Relaxed structures from a DFT study of these cases:
- (dimethylamino)trimethylsilane adsorbed on 4H-SiC(0001), with one OH on each top Si atom
- the reaction O-H* + SiMe3(NMe2) → O-SiMe3* + HNMe2 (SiMe3(NMe2) = (dimethylamino)trimethylsilane) on 4H-SiC(0001), with one OH on each top Si atom

They can include metastable forms and reference structures, such as a clean host or a free molecule. Learned potentials proposed many of the starting structures, and made any amorphous part.

A slab (C53H39NO12Si49), relaxed in r2SCAN+rVV10 with the first 36 atoms held:
154
Lattice="10.6518 0 0 -5.3259 9.2248 0 0 0 32.5" pbc="T T F"
H 0 0 6
H 5.326 0 6
H 2.663 1.538 6
H 7.989 1.538 6
H 0 3.075 6
H 5.326 3.075 6
H -2.663 4.613 6
H 2.663 4.613 6
H 0 6.15 6
H 5.326 6.15 6
H -2.663 7.688 6
H 2.663 7.688 6
C 0 0 7.098
C 5.326 0 7.098
C 2.663 1.537 7.098
C 7.989 1.537 7.098
C 0 3.075 7.098
C 5.326 3.075 7.098
C -2.663 4.612 7.098
C 2.663 4.612 7.098
C 0 6.15 7.098
C 5.326 6.15 7.098
C -2.663 7.687 7.098
C 2.663 7.687 7.098
Si 3.551 0 7.729
Si 8.876 0 7.729
Si 0.888 1.537 7.729
Si 6.214 1.537 7.729
Si -1.775 3.075 7.729
Si 3.551 3.075 7.729
Si 0.888 4.612 7.729
Si 6.214 4.612 7.729
Si -1.775 6.15 7.729
Si 3.551 6.15 7.729
Si -4.438 7.687 7.729
Si 0.888 7.687 7.729
C 3.551 0.001 9.617
C 8.877 0.001 9.616
C 0.887 1.537 9.617
C 6.214 1.535 9.617
C -1.775 3.076 9.618
C 3.551 3.076 9.616
C 0.887 4.611 9.617
C 6.215 4.611 9.617
C -1.775 6.151 9.617
C 3.551 6.151 9.616
C -4.438 7.687 9.617
C 0.887 7.685 9.617
Si 2.663 1.539 10.245
Si 7.989 1.538 10.246
Si -0.001 3.075 10.248
Si 5.326 3.073 10.244
Si -2.662 4.614 10.248
Si 2.663 4.614 10.245
Si -0.001 6.148 10.248
Si 5.327 6.148 10.245
Si -2.662 7.689 10.247
Si 2.663 7.689 10.245
Si -5.326 9.224 10.246
Si 0 9.222 10.246
C 2.663 1.542 12.128
C 7.99 1.541 12.129
C -0.001 3.073 12.133
C 5.326 3.07 12.125
C -2.661 4.617 12.133
C 2.663 4.616 12.127
C 0 6.145 12.132
C 5.326 6.146 12.127
C -2.662 7.692 12.131
C 2.663 7.692 12.127
C -0.001 9.219 12.13
C 5.326 9.222 12.129
Si 1.776 0.007 12.763
Si 7.101 0.005 12.762
Si 4.438 1.532 12.761
Si 9.765 1.532 12.766
Si 1.775 3.082 12.763
Si 7.101 3.08 12.761
Si -0.887 4.609 12.775
Si 4.439 4.606 12.759
Si -3.551 6.157 12.764
Si 1.776 6.156 12.763
Si -0.887 7.679 12.77
Si 4.438 7.682 12.761
C 7.106 3.089 14.649
C 4.446 4.595 14.649
C 1.782 6.165 14.649
C 1.781 0.018 14.655
C 7.105 0.014 14.654
C 4.443 1.523 14.651
C 9.77 1.522 14.659
C 1.781 3.093 14.655
C -0.882 4.6 14.676
C -3.546 6.169 14.655
C -0.882 7.669 14.665
C 4.444 7.672 14.652
Si 2.675 1.559 15.261
Si 7.999 1.556 15.26
Si 0.013 3.057 15.273
Si 5.339 3.056 15.259
Si -2.658 4.63 15.268
Si 2.678 4.633 15.257
Si 0.017 6.134 15.291
Si 5.336 6.131 15.258
Si -2.652 7.708 15.266
Si 2.676 7.704 15.26
Si -5.314 9.206 15.263
Si 0.011 9.209 15.26
O 2.775 1.637 16.913
O 8.093 1.622 16.91
O 0.133 2.966 16.922
O 5.432 2.983 16.91
O -2.615 4.688 16.91
O 2.775 4.712 16.908
O 0.239 6.102 16.913
O 5.422 6.054 16.909
O -2.562 7.804 16.917
O 2.791 7.789 16.91
O -5.21 9.124 16.914
O 0.101 9.159 16.913
H 1.978 2.026 17.308
H 7.288 1.977 17.318
H -0.656 2.585 17.338
H 4.63 2.61 17.309
H 7.211 5.025 17.292
H 1.974 5.114 17.285
H 4.619 5.681 17.307
H 1.986 8.147 17.315
H -3.361 8.201 17.301
H 4.645 8.744 17.317
H -0.717 8.824 17.314
H -0.434 5.949 17.613
H 8.563 3.354 18.793
H -3.468 6.393 18.936
H 1.523 5.939 19.225
H 0.273 7.88 19.157
H 0.782 4.359 19.515
N -0.539 5.998 19.609
H -1.443 7.899 19.581
C 0.779 5.405 19.826
C -0.481 7.443 19.819
C -1.922 3.406 19.869
C -3.45 6.086 19.983
H -1.004 2.865 20.11
H 6.335 5.443 20.157
H 7.907 2.884 20.365
Si -1.875 5.184 20.42
H -3.583 6.982 20.595
H 1.108 5.465 20.875
H -0.21 7.715 20.851
C -1.636 5.241 22.28
H -0.747 4.69 22.595
H -1.541 6.266 22.647
H -2.493 4.793 22.789

A slab (C53H39NO12Si49), relaxed in r2SCAN+rVV10 with the first 36 atoms held:
154
Lattice="10.6518 0 0 -5.3259 9.2248 0 0 0 32.5" pbc="T T F"
H 0 0 6
H 5.326 0 6
H 2.663 1.538 6
H 7.989 1.538 6
H 0 3.075 6
H 5.326 3.075 6
H -2.663 4.613 6
H 2.663 4.613 6
H 0 6.15 6
H 5.326 6.15 6
H -2.663 7.688 6
H 2.663 7.688 6
C 0 0 7.098
C 5.326 0 7.098
C 2.663 1.537 7.098
C 7.989 1.537 7.098
C 0 3.075 7.098
C 5.326 3.075 7.098
C -2.663 4.612 7.098
C 2.663 4.612 7.098
C 0 6.15 7.098
C 5.326 6.15 7.098
C -2.663 7.687 7.098
C 2.663 7.687 7.098
Si 3.551 0 7.729
Si 8.876 0 7.729
Si 0.888 1.537 7.729
Si 6.214 1.537 7.729
Si -1.775 3.075 7.729
Si 3.551 3.075 7.729
Si 0.888 4.612 7.729
Si 6.214 4.612 7.729
Si -1.775 6.15 7.729
Si 3.551 6.15 7.729
Si -4.438 7.687 7.729
Si 0.888 7.687 7.729
C 3.552 0.001 9.617
C 8.876 0.001 9.617
C 0.888 1.536 9.616
C 6.214 1.536 9.618
C -1.775 3.075 9.617
C 3.551 3.077 9.617
C 0.888 4.611 9.617
C 6.214 4.611 9.616
C -1.775 6.15 9.617
C 3.55 6.152 9.617
C -4.438 7.686 9.616
C 0.888 7.686 9.617
Si 2.664 1.539 10.245
Si 7.988 1.538 10.249
Si 0 3.073 10.245
Si 5.326 3.074 10.246
Si -2.663 4.613 10.245
Si 2.663 4.614 10.246
Si 0.001 6.148 10.247
Si 5.326 6.148 10.245
Si -2.662 7.689 10.245
Si 2.662 7.689 10.248
Si -5.326 9.223 10.244
Si 0.001 9.223 10.248
C 2.664 1.542 12.127
C 7.988 1.539 12.134
C 0 3.07 12.128
C 5.326 3.071 12.129
C -2.663 4.615 12.127
C 2.663 4.617 12.13
C 0.001 6.146 12.13
C 5.326 6.145 12.127
C -2.662 7.692 12.128
C 2.663 7.692 12.131
C 0.002 9.22 12.133
C 5.327 9.221 12.125
Si 1.776 0.007 12.76
Si 7.102 0.003 12.777
Si 4.439 1.532 12.764
Si 9.764 1.53 12.763
Si 1.776 3.081 12.762
Si 7.101 3.081 12.766
Si -0.888 4.605 12.761
Si 4.438 4.606 12.764
Si -3.55 6.155 12.76
Si 1.777 6.157 12.767
Si -0.887 7.682 12.765
Si 4.44 7.682 12.761
C -3.544 6.164 14.649
C 4.445 7.672 14.646
C 1.782 0.017 14.65
C 7.108 0.009 14.678
C 4.443 1.523 14.652
C 9.77 1.52 14.654
C 1.78 3.09 14.654
C 7.107 3.09 14.658
C -0.883 4.593 14.651
C 4.443 4.596 14.658
C 1.78 6.164 14.66
C -0.883 7.671 14.657
Si 2.676 1.556 15.261
Si 8.003 1.554 15.27
Si 0.012 3.054 15.26
Si 5.337 3.055 15.266
Si -2.65 4.632 15.262
Si 2.674 4.628 15.265
Si 0.01 6.129 15.255
Si 5.34 6.133 15.259
Si -2.654 7.706 15.257
Si 2.68 7.695 15.288
Si -5.313 9.203 15.257
Si 0.008 9.208 15.279
O 2.769 1.628 16.912
O 8.122 1.652 16.917
O 0.11 2.977 16.912
O 5.434 2.976 16.916
O -2.541 4.721 16.912
O 2.766 4.691 16.919
O 0.103 6.035 16.905
O 5.464 6.045 16.908
O 2.906 7.715 16.906
O -2.573 7.783 16.907
O -5.224 9.119 16.908
O 0.054 9.167 16.923
H 1.97 2.005 17.314
H 7.309 1.981 17.331
H -0.688 2.593 17.311
H 4.644 2.578 17.314
H 1.955 5.039 17.321
H 7.313 5.102 17.315
H -0.699 5.644 17.29
H 4.655 5.702 17.319
H -3.375 8.158 17.305
H 4.629 8.701 17.276
H -0.766 8.828 17.314
H 2.249 7.58 17.631
H -1.081 7.307 18.832
H 8.219 0.109 19.025
H 0.622 4.595 18.968
H 4.145 7.306 19.111
H 6.516 0.136 19.457
N 2.084 7.454 19.52
H 3.377 5.787 19.58
C 2.15 8.908 19.705
C 3.399 6.861 19.776
C -0.865 7.44 19.892
C 0.763 4.836 20.023
H -0.906 8.508 20.116
H 1.678 4.347 20.363
Si 0.758 6.668 20.384
H -1.674 6.963 20.453
H -0.065 4.373 20.569
H 2.427 9.188 20.732
H 3.741 7.02 20.81
C 0.989 6.895 22.233
H 0.987 7.95 22.517
H 1.924 6.456 22.587
H 0.176 6.41 22.779

A slab (C53H39NO12Si49), relaxed in r2SCAN+rVV10 with the first 36 atoms held:
154
Lattice="10.6518 0 0 -5.3259 9.2248 0 0 0 32.5" pbc="T T F"
H 0 0 6
H 5.326 0 6
H 2.663 1.538 6
H 7.989 1.538 6
H 0 3.075 6
H 5.326 3.075 6
H -2.663 4.613 6
H 2.663 4.613 6
H 0 6.15 6
H 5.326 6.15 6
H -2.663 7.688 6
H 2.663 7.688 6
C 0 0 7.098
C 5.326 0 7.098
C 2.663 1.537 7.098
C 7.989 1.537 7.098
C 0 3.075 7.098
C 5.326 3.075 7.098
C -2.663 4.612 7.098
C 2.663 4.612 7.098
C 0 6.15 7.098
C 5.326 6.15 7.098
C -2.663 7.687 7.098
C 2.663 7.687 7.098
Si 3.551 0 7.729
Si 8.876 0 7.729
Si 0.888 1.537 7.729
Si 6.214 1.537 7.729
Si -1.775 3.075 7.729
Si 3.551 3.075 7.729
Si 0.888 4.612 7.729
Si 6.214 4.612 7.729
Si -1.775 6.15 7.729
Si 3.551 6.15 7.729
Si -4.438 7.687 7.729
Si 0.888 7.687 7.729
C 3.551 0.001 9.617
C 8.877 0.001 9.617
C 0.888 1.536 9.617
C 6.214 1.536 9.617
C -1.775 3.076 9.616
C 3.551 3.076 9.617
C 0.888 4.611 9.617
C 6.213 4.611 9.616
C -1.775 6.152 9.617
C 3.551 6.15 9.617
C -4.438 7.686 9.617
C 0.888 7.686 9.616
Si 2.663 1.539 10.247
Si 7.989 1.539 10.245
Si 0.001 3.073 10.246
Si 5.326 3.073 10.246
Si -2.663 4.614 10.244
Si 2.663 4.613 10.247
Si 0.001 6.149 10.245
Si 5.326 6.147 10.246
Si -2.663 7.69 10.247
Si 2.663 7.689 10.246
Si -5.325 9.223 10.246
Si 0 9.223 10.246
C 2.663 1.542 12.131
C 7.989 1.542 12.126
C 0.001 3.07 12.13
C 5.326 3.07 12.13
C -2.663 4.618 12.126
C 2.663 4.616 12.132
C 0.001 6.146 12.128
C 5.326 6.144 12.13
C -2.663 7.693 12.131
C 2.664 7.691 12.129
C 0 9.22 12.129
C 5.328 9.219 12.13
Si 1.777 0.008 12.769
Si 7.102 0.006 12.761
Si 4.438 1.53 12.765
Si 9.764 1.53 12.762
Si 1.776 3.08 12.768
Si 7.103 3.081 12.76
Si -0.888 4.608 12.76
Si 4.439 4.605 12.766
Si -3.551 6.156 12.763
Si 1.776 6.156 12.764
Si -0.888 7.681 12.764
Si 4.439 7.68 12.764
C 7.11 3.092 14.649
C -0.884 4.599 14.647
C 1.782 0.021 14.665
C 7.108 0.017 14.651
C 4.442 1.519 14.656
C 9.769 1.518 14.651
C 1.779 3.091 14.663
C 4.444 4.593 14.66
C -3.546 6.166 14.655
C 1.781 6.167 14.657
C -0.883 7.67 14.657
C 4.445 7.669 14.656
Si 2.674 1.563 15.287
Si 8.002 1.556 15.259
Si 5.343 3.05 15.258
Si 0.005 3.057 15.257
Si -2.65 4.632 15.26
Si 2.674 4.631 15.267
Si 0.011 6.129 15.263
Si 5.338 6.129 15.265
Si -2.651 7.707 15.265
Si 2.676 7.707 15.263
Si -5.314 9.204 15.265
Si 0.014 9.204 15.261
O 2.84 1.632 16.925
O 8.098 1.634 16.91
O 0.062 2.993 16.899
O 5.46 2.953 16.906
O -2.551 4.705 16.911
O 2.772 4.711 16.917
O 0.106 6.051 16.913
O 5.443 6.051 16.915
O -2.554 7.772 16.916
O 2.778 7.789 16.913
O -5.217 9.12 16.914
O 0.138 9.117 16.91
H 7.296 2.015 17.306
H 4.682 2.526 17.301
H -0.745 2.614 17.281
H 1.959 5.048 17.325
H 7.302 5.077 17.317
H -0.697 5.679 17.313
H 4.642 5.692 17.328
H -3.362 8.126 17.321
H 1.979 8.167 17.313
H -0.639 8.718 17.331
H 4.633 8.752 17.316
H 2.135 1.988 17.5
H 3.506 0.283 18.882
H 4.063 3.817 18.94
H 0.225 3.926 19.131
H -0.281 1.548 19.182
H 0.941 0.404 19.724
N 1.57 2.411 19.692
H 1.794 4.504 19.698
C 3.706 0.43 19.944
C 0.537 1.403 19.895
C 1.02 3.752 19.862
H 5.308 3.168 20.011
C 4.265 3.49 19.962
H 4.782 0.332 20.105
Si 3.107 2.117 20.481
H -2.11 8.852 20.499
H 4.162 4.36 20.615
H 0.105 1.437 20.908
H 0.598 3.911 20.867
C 2.94 2.138 22.35
H 2.263 1.357 22.704
H 2.56 3.098 22.708
H 3.909 1.972 22.828

A slab (C53H39NO12Si49), relaxed in r2SCAN+rVV10 with the first 36 atoms held:
154
Lattice="10.6518 0 0 -5.3259 9.2248 0 0 0 32.5" pbc="T T F"
H 0 0 6
H 5.326 0 6
H 2.663 1.538 6
H 7.989 1.538 6
H 0 3.075 6
H 5.326 3.075 6
H -2.663 4.613 6
H 2.663 4.613 6
H 0 6.15 6
H 5.326 6.15 6
H -2.663 7.688 6
H 2.663 7.688 6
C 0 0 7.098
C 5.326 0 7.098
C 2.663 1.537 7.098
C 7.989 1.537 7.098
C 0 3.075 7.098
C 5.326 3.075 7.098
C -2.663 4.612 7.098
C 2.663 4.612 7.098
C 0 6.15 7.098
C 5.326 6.15 7.098
C -2.663 7.687 7.098
C 2.663 7.687 7.098
Si 3.551 0 7.729
Si 8.876 0 7.729
Si 0.888 1.537 7.729
Si 6.214 1.537 7.729
Si -1.775 3.075 7.729
Si 3.551 3.075 7.729
Si 0.888 4.612 7.729
Si 6.214 4.612 7.729
Si -1.775 6.15 7.729
Si 3.551 6.15 7.729
Si -4.438 7.687 7.729
Si 0.888 7.687 7.729
C 3.551 0.001 9.617
C 8.876 0.002 9.617
C 0.889 1.536 9.617
C 6.214 1.537 9.618
C -1.775 3.076 9.616
C 3.551 3.076 9.617
C 0.888 4.611 9.617
C 6.213 4.611 9.617
C -1.775 6.15 9.616
C 3.551 6.151 9.617
C -4.438 7.686 9.617
C 0.888 7.687 9.617
Si 5.326 -0.001 10.248
Si 2.665 1.539 10.247
Si 7.989 1.539 10.247
Si 0 3.073 10.245
Si 5.326 3.073 10.248
Si -2.663 4.613 10.246
Si 2.664 4.614 10.246
Si 0 6.149 10.245
Si 5.326 6.148 10.246
Si -2.663 7.688 10.245
Si 2.663 7.69 10.246
Si -5.326 9.223 10.245
C 2.665 1.542 12.131
C 7.988 1.543 12.13
C 0 3.069 12.126
C 5.326 3.07 12.132
C -2.663 4.616 12.129
C 2.664 4.617 12.13
C 0.001 6.146 12.127
C 5.325 6.144 12.13
C -2.662 7.691 12.126
C 2.663 7.693 12.129
C 0 9.222 12.133
C 5.326 9.221 12.127
Si 1.775 0.005 12.76
Si 7.102 0.007 12.766
Si 4.44 1.533 12.774
Si 9.764 1.531 12.763
Si 1.775 3.081 12.762
Si 7.1 3.081 12.769
Si -0.886 4.606 12.759
Si 4.439 4.604 12.768
Si -3.55 6.156 12.762
Si 1.776 6.157 12.762
Si -0.888 7.681 12.763
Si 4.438 7.682 12.762
C 1.779 0.015 14.647
C -0.88 4.595 14.647
C 7.107 0.018 14.658
C 4.446 1.525 14.672
C 9.769 1.521 14.656
C 1.779 3.091 14.651
C 7.104 3.093 14.662
C 4.442 4.596 14.663
C -3.545 6.168 14.652
C 1.781 6.168 14.653
C -0.883 7.67 14.654
C 4.443 7.672 14.653
Si 2.67 1.554 15.264
Si 8.001 1.559 15.267
Si 0.012 3.057 15.26
Si 5.336 3.062 15.297
Si -2.647 4.635 15.258
Si 2.672 4.63 15.258
Si 0.012 6.13 15.261
Si 5.338 6.133 15.261
Si -2.652 7.708 15.26
Si 2.676 7.707 15.263
Si -5.313 9.206 15.262
Si 0.013 9.204 15.268
O 2.721 1.608 16.906
O 8.093 1.641 16.918
O 0.106 2.986 16.911
O 5.512 3.032 16.932
O -2.512 4.743 16.903
O 2.765 4.699 16.908
O 0.113 6.044 16.911
O 5.443 6.075 16.911
O -2.559 7.788 16.912
O 2.78 7.779 16.913
O -5.217 9.129 16.912
O 0.117 9.098 16.915
H 1.933 2.023 17.29
H 7.292 2.031 17.307
H -0.691 2.607 17.315
H 1.96 5.062 17.311
H 7.371 5.167 17.317
H -0.687 5.659 17.306
H 4.658 5.681 17.32
H 1.98 8.144 17.324
H -3.344 8.204 17.305
H -0.684 8.716 17.308
H 4.643 8.737 17.314
H 4.762 2.968 17.558
H 6.627 4.245 18.914
H 3.453 6.006 18.961
H 4.802 0.968 19.174
H 2.558 1.632 19.334
H 2.125 3.341 19.466
N 4.183 2.922 19.64
H 6.093 2.032 19.73
H 6.621 5.814 19.726
C 5.045 1.764 19.882
C 2.783 2.563 19.858
C 6.452 4.744 19.868
C 3.534 5.791 20.027
Si 4.706 4.397 20.443
H 2.527 5.59 20.4
H 3.882 6.704 20.519
H 7.199 4.38 20.577
H 4.94 1.361 20.901
H 2.542 2.405 20.922
C 4.694 4.183 22.307
H 5.345 3.365 22.624
H 3.691 3.98 22.689
H 5.051 5.092 22.799

A slab (C53H39NO12Si49), relaxed in r2SCAN+rVV10 with the first 36 atoms held:
154
Lattice="10.6518 0 0 -5.3259 9.2248 0 0 0 32.5" pbc="T T F"
H 0 0 6
H 5.326 0 6
H 2.663 1.538 6
H 7.989 1.538 6
H 0 3.075 6
H 5.326 3.075 6
H -2.663 4.613 6
H 2.663 4.613 6
H 0 6.15 6
H 5.326 6.15 6
H -2.663 7.688 6
H 2.663 7.688 6
C 0 0 7.098
C 5.326 0 7.098
C 2.663 1.537 7.098
C 7.989 1.537 7.098
C 0 3.075 7.098
C 5.326 3.075 7.098
C -2.663 4.612 7.098
C 2.663 4.612 7.098
C 0 6.15 7.098
C 5.326 6.15 7.098
C -2.663 7.687 7.098
C 2.663 7.687 7.098
Si 3.551 0 7.729
Si 8.876 0 7.729
Si 0.888 1.537 7.729
Si 6.214 1.537 7.729
Si -1.775 3.075 7.729
Si 3.551 3.075 7.729
Si 0.888 4.612 7.729
Si 6.214 4.612 7.729
Si -1.775 6.15 7.729
Si 3.551 6.15 7.729
Si -4.438 7.687 7.729
Si 0.888 7.687 7.729
C 3.551 0.001 9.618
C 8.877 0.001 9.615
C 0.889 1.536 9.617
C 6.214 1.536 9.617
C -1.775 3.076 9.616
C 3.551 3.076 9.617
C 0.889 4.612 9.617
C 6.213 4.61 9.617
C -1.775 6.151 9.616
C 3.551 6.151 9.617
C -4.438 7.685 9.617
C 0.887 7.687 9.618
Si 5.325 0 10.249
Si 2.665 1.539 10.249
Si 7.989 1.539 10.245
Si 0.001 3.073 10.245
Si 5.326 3.072 10.248
Si -2.663 4.614 10.245
Si 2.664 4.614 10.247
Si 0 6.149 10.245
Si 5.326 6.147 10.246
Si -2.662 7.688 10.245
Si 2.663 7.689 10.245
Si -5.325 9.223 10.244
C 2.666 1.542 12.134
C 7.99 1.541 12.127
C 0.001 3.071 12.126
C 5.326 3.069 12.133
C -2.663 4.617 12.128
C 2.665 4.616 12.131
C 0 6.146 12.128
C 5.325 6.144 12.13
C -2.662 7.69 12.128
C 2.662 7.692 12.126
C -0.002 9.223 12.135
C 5.327 9.22 12.125
Si 1.776 0.005 12.761
Si 7.101 0.006 12.763
Si 4.44 1.535 12.781
Si 9.766 1.531 12.759
Si 1.775 3.082 12.764
Si 7.102 3.08 12.764
Si -0.887 4.606 12.76
Si 4.441 4.602 12.769
Si -3.551 6.156 12.763
Si 1.776 6.157 12.761
Si -0.888 7.681 12.765
Si 4.438 7.682 12.759
C 1.78 0.013 14.647
C 9.773 1.52 14.648
C 7.109 3.09 14.649
C 4.442 7.672 14.649
C 7.107 0.017 14.653
C 4.444 1.528 14.686
C 1.779 3.094 14.655
C -0.881 4.597 14.651
C 4.446 4.593 14.664
C -3.546 6.166 14.656
C 1.781 6.168 14.652
C -0.882 7.671 14.658
Si 2.666 1.554 15.272
Si 8.004 1.557 15.254
Si 0.01 3.056 15.26
Si 5.347 3.063 15.307
Si -2.65 4.63 15.256
Si 2.675 4.633 15.258
Si 0.013 6.13 15.262
Si 5.335 6.134 15.257
Si -2.652 7.708 15.264
Si 2.675 7.707 15.261
Si -5.313 9.205 15.257
Si 0.015 9.205 15.271
O 2.675 1.602 16.916
O 8.103 1.631 16.904
O 0.094 2.976 16.913
O 5.599 3.034 16.923
O -2.53 4.734 16.906
O 2.782 4.726 16.906
O 0.115 6.044 16.912
O 5.409 6.076 16.91
O -2.558 7.789 16.915
O 2.774 7.782 16.913
O -5.221 9.131 16.908
O 0.135 9.102 16.918
H 1.841 1.951 17.271
H 7.303 2.035 17.285
H -0.706 2.591 17.306
H 1.977 5.083 17.313
H 7.312 5.085 17.308
H -0.687 5.668 17.311
H 4.586 5.731 17.293
H -3.347 8.19 17.312
H 1.975 8.166 17.307
H -0.667 8.743 17.328
H 4.633 8.75 17.309
H 4.975 3.044 17.694
H 7.773 3.384 18.922
H 3.725 1.124 18.959
H 2.5 3.168 19.076
H 5.912 5.843 19.213
H 5.417 1.052 19.444
N 4.543 2.972 19.531
H 3.267 4.65 19.634
C 4.455 1.512 19.671
C 3.229 3.571 19.781
H 7.526 1.917 19.879
C 7.496 3.008 19.909
C 5.845 5.543 20.26
Si 5.856 3.69 20.477
H 8.272 3.331 20.609
H 4.149 1.211 20.684
H 4.958 6.014 20.69
H 2.865 3.367 20.8
H 6.714 5.961 20.775
C 5.623 3.285 22.293
H 5.719 2.214 22.487
H 4.646 3.604 22.662
H 6.38 3.795 22.896

A slab (C53H39NO12Si49), relaxed in r2SCAN+rVV10 with the first 36 atoms held:
154
Lattice="10.6518 0 0 -5.3259 9.2248 0 0 0 32.5" pbc="T T F"
H 0 0 6
H 5.326 0 6
H 2.663 1.538 6
H 7.989 1.538 6
H 0 3.075 6
H 5.326 3.075 6
H -2.663 4.613 6
H 2.663 4.613 6
H 0 6.15 6
H 5.326 6.15 6
H -2.663 7.688 6
H 2.663 7.688 6
C 0 0 7.098
C 5.326 0 7.098
C 2.663 1.537 7.098
C 7.989 1.537 7.098
C 0 3.075 7.098
C 5.326 3.075 7.098
C -2.663 4.612 7.098
C 2.663 4.612 7.098
C 0 6.15 7.098
C 5.326 6.15 7.098
C -2.663 7.687 7.098
C 2.663 7.687 7.098
Si 3.551 0 7.729
Si 8.876 0 7.729
Si 0.888 1.537 7.729
Si 6.214 1.537 7.729
Si -1.775 3.075 7.729
Si 3.551 3.075 7.729
Si 0.888 4.612 7.729
Si 6.214 4.612 7.729
Si -1.775 6.15 7.729
Si 3.551 6.15 7.729
Si -4.438 7.687 7.729
Si 0.888 7.687 7.729
C 3.551 0.001 9.617
C 8.877 0.001 9.617
C 0.889 1.536 9.617
C 6.214 1.536 9.617
C -1.775 3.076 9.616
C 3.551 3.076 9.617
C 0.887 4.611 9.617
C 6.214 4.611 9.617
C -1.775 6.151 9.617
C 3.551 6.151 9.616
C -4.437 7.686 9.617
C 0.888 7.686 9.617
Si 2.664 1.539 10.247
Si 7.989 1.539 10.246
Si 0 3.073 10.245
Si 5.326 3.072 10.247
Si -2.663 4.613 10.245
Si 2.663 4.614 10.245
Si 0 6.149 10.247
Si 5.326 6.148 10.245
Si -2.662 7.689 10.247
Si 2.663 7.689 10.246
Si -5.325 9.223 10.246
Si 0 9.223 10.247
C 2.665 1.542 12.131
C 7.989 1.541 12.129
C 0 3.07 12.128
C 5.326 3.069 12.131
C -2.663 4.616 12.127
C 2.663 4.617 12.127
C 0 6.146 12.131
C 5.326 6.145 12.127
C -2.662 7.692 12.131
C 2.664 7.692 12.129
C 0.001 9.219 12.131
C 5.327 9.22 12.129
Si 1.776 0.007 12.765
Si 7.101 0.006 12.767
Si 4.44 1.528 12.769
Si 9.764 1.531 12.763
Si 1.776 3.082 12.761
Si 7.102 3.081 12.763
Si -0.887 4.605 12.761
Si 4.438 4.606 12.761
Si -3.55 6.155 12.762
Si 1.776 6.157 12.762
Si -0.887 7.683 12.769
Si 4.439 7.681 12.762
C 1.781 0.018 14.657
C 7.105 0.017 14.657
C 4.447 1.516 14.664
C 9.77 1.521 14.655
C 1.781 3.093 14.652
C 7.107 3.091 14.656
C -0.882 4.594 14.652
C 4.442 4.597 14.651
C -3.546 6.164 14.65
C 1.783 6.168 14.654
C -0.883 7.671 14.666
C 4.446 7.671 14.653
Si 2.676 1.559 15.263
Si 8.001 1.556 15.265
Si 0.013 3.055 15.261
Si 5.337 3.059 15.259
Si -2.651 4.632 15.261
Si 2.675 4.633 15.26
Si 0.013 6.128 15.257
Si 5.339 6.13 15.261
Si -2.656 7.705 15.267
Si 2.678 7.709 15.263
Si -5.313 9.205 15.264
Si 0.013 9.2 15.29
O 8.111 1.64 16.915
O 2.773 1.661 16.91
O 0.117 2.979 16.911
O 5.433 3.008 16.908
O -2.544 4.709 16.912
O 2.775 4.71 16.911
O 0.114 6.032 16.906
O 5.437 6.058 16.911
O -2.586 7.761 16.911
O 2.778 7.789 16.913
O -5.219 9.13 16.915
O 0.181 9.133 16.929
H 7.321 2.019 17.328
H 1.978 2.054 17.306
H -0.674 2.593 17.319
H 4.616 2.686 17.32
H 1.972 5.079 17.312
H 7.315 5.092 17.32
H -0.69 5.651 17.295
H 4.639 5.684 17.316
H -3.392 8.121 17.311
H 1.987 8.199 17.303
H 4.632 8.757 17.316
H -0.515 8.755 17.5
H 5.567 1.572 18.939
H 2.188 0.567 19.022
H -1.402 6.183 19.14
H 0.905 6.937 19.069
H -2.656 7.26 19.739
N -0.728 8.099 19.696
H 1.328 8.549 19.66
C 0.668 7.694 19.823
C -1.617 6.96 19.879
C 5.327 1.678 19.998
C 2.369 0.733 20.085
H 4.902 2.673 20.152
H 2.145 1.781 20.3
Si 4.138 0.342 20.537
H 6.264 1.634 20.559
H 1.66 0.127 20.653
H 0.899 7.268 20.813
H -1.517 6.501 20.876
C 4.254 0.134 22.398
H -0.061 9.086 22.71
H -1.753 8.585 22.761
H 3.994 1.064 22.909
